Relaxed crystal structures

Zn2FeSbO6 (R3), relaxed in HSE06:
{"group": "R3", "cell": {"a": 5.17, "c": 13.758}, "sites": [["Zn", "3a", 0, 0, 0], ["Zn", "3a", 0, 0, 0.4951], ["Fe", "3a", 0, 0, 0.2182], ["Sb", "3a", 0, 0, 0.7131], ["O", "9b", 0.0412, 0.3457, 0.7855], ["O", "9b", 0.0444, 0.6902, 0.2875]]}

ZnMn2O4 (I41/amd), relaxed in HSE06:
{"group": "I4_1/amd", "origin": 2, "cell": {"a": 5.7, "c": 9.314}, "sites": [["Zn", "4a", 0, 0.75, 0.125], ["Mn", "8d", 0, 0, 0.5], ["O", "16h", 0, 0.0258, 0.2544]]}

ZnCoSi2O6 (C2/c), relaxed in HSE06:
{"group": "C2/c", "cell": {"a": 9.836, "b": 9.199, "c": 5.327, "beta": 111.76}, "sites": [["Zn", "4e", 0, 0.2324, 0.25], ["Co", "4e", 0, 0.8937, 0.25], ["Si", "8f", 0.1972, 0.4156, 0.7283], ["O", "8f", 0.1197, 0.2607, 0.6261], ["O", "8f", 0.1241, 0.085, 0.1488], ["O", "8f", 0.145, 0.4773, 0.9649]]}

La2ZnNiO6 (R-3), relaxed in HSE06:
{"group": "R-3", "cell": {"a": 5.503, "c": 13.113}, "sites": [["La", "6c", 0, 0, 0.2513], ["Zn", "3a", 0, 0, 0], ["Ni", "3b", 0, 0, 0.5], ["O", "18f", 0.0195, 0.4496, 0.2474]]}

LuZnFeO4 (R3m), relaxed in HSE06:
{"group": "R3m", "cell": {"a": 3.395, "c": 25.657}, "sites": [["Lu", "3a", 0, 0, 0], ["Zn", "3a", 0, 0, 0.2155], ["Fe", "3a", 0, 0, 0.7843], ["O", "3a", 0, 0, 0.1181], ["O", "3a", 0, 0, 0.2923], ["O", "3a", 0, 0, 0.7082], ["O", "3a", 0, 0, 0.862]]}

MgMnGeO4 (Pnma), relaxed in HSE06:
{"group": "Pnma", "cell": {"a": 10.641, "b": 6.173, "c": 4.951}, "sites": [["Mg", "4a", 0, 0, 0], ["Mn", "4c", 0.2221, 0.25, 0.4907], ["Ge", "4c", 0.4098, 0.25, 0.9309], ["O", "4c", 0.0573, 0.25, 0.7403], ["O", "4c", 0.4142, 0.25, 0.2804], ["O", "8d", 0.1583, 0.525, 0.2679]]}

ZnMnSi2O6 (C2/c), relaxed in HSE06:
{"group": "C2/c", "cell": {"a": 9.908, "b": 9.454, "c": 5.374, "beta": 111.63}, "sites": [["Zn", "4e", 0, 0.2335, 0.25], ["Mn", "4e", 0, 0.8908, 0.25], ["Si", "8f", 0.1972, 0.4172, 0.7173], ["O", "8f", 0.1174, 0.2676, 0.6187], ["O", "8f", 0.1259, 0.0877, 0.1603], ["O", "8f", 0.1479, 0.4792, 0.9549]]}

ZnMnGeO4 (Pnma), relaxed in r2SCANh:
{"group": "Pnma", "cell": {"a": 10.632, "b": 6.164, "c": 4.957}, "sites": [["Zn", "4a", 0, 0, 0], ["Mn", "4c", 0.2229, 0.25, 0.4895], ["Ge", "4c", 0.4086, 0.25, 0.931], ["O", "4c", 0.0573, 0.25, 0.7353], ["O", "4c", 0.4115, 0.25, 0.2804], ["O", "8d", 0.1604, 0.5253, 0.2695]]}
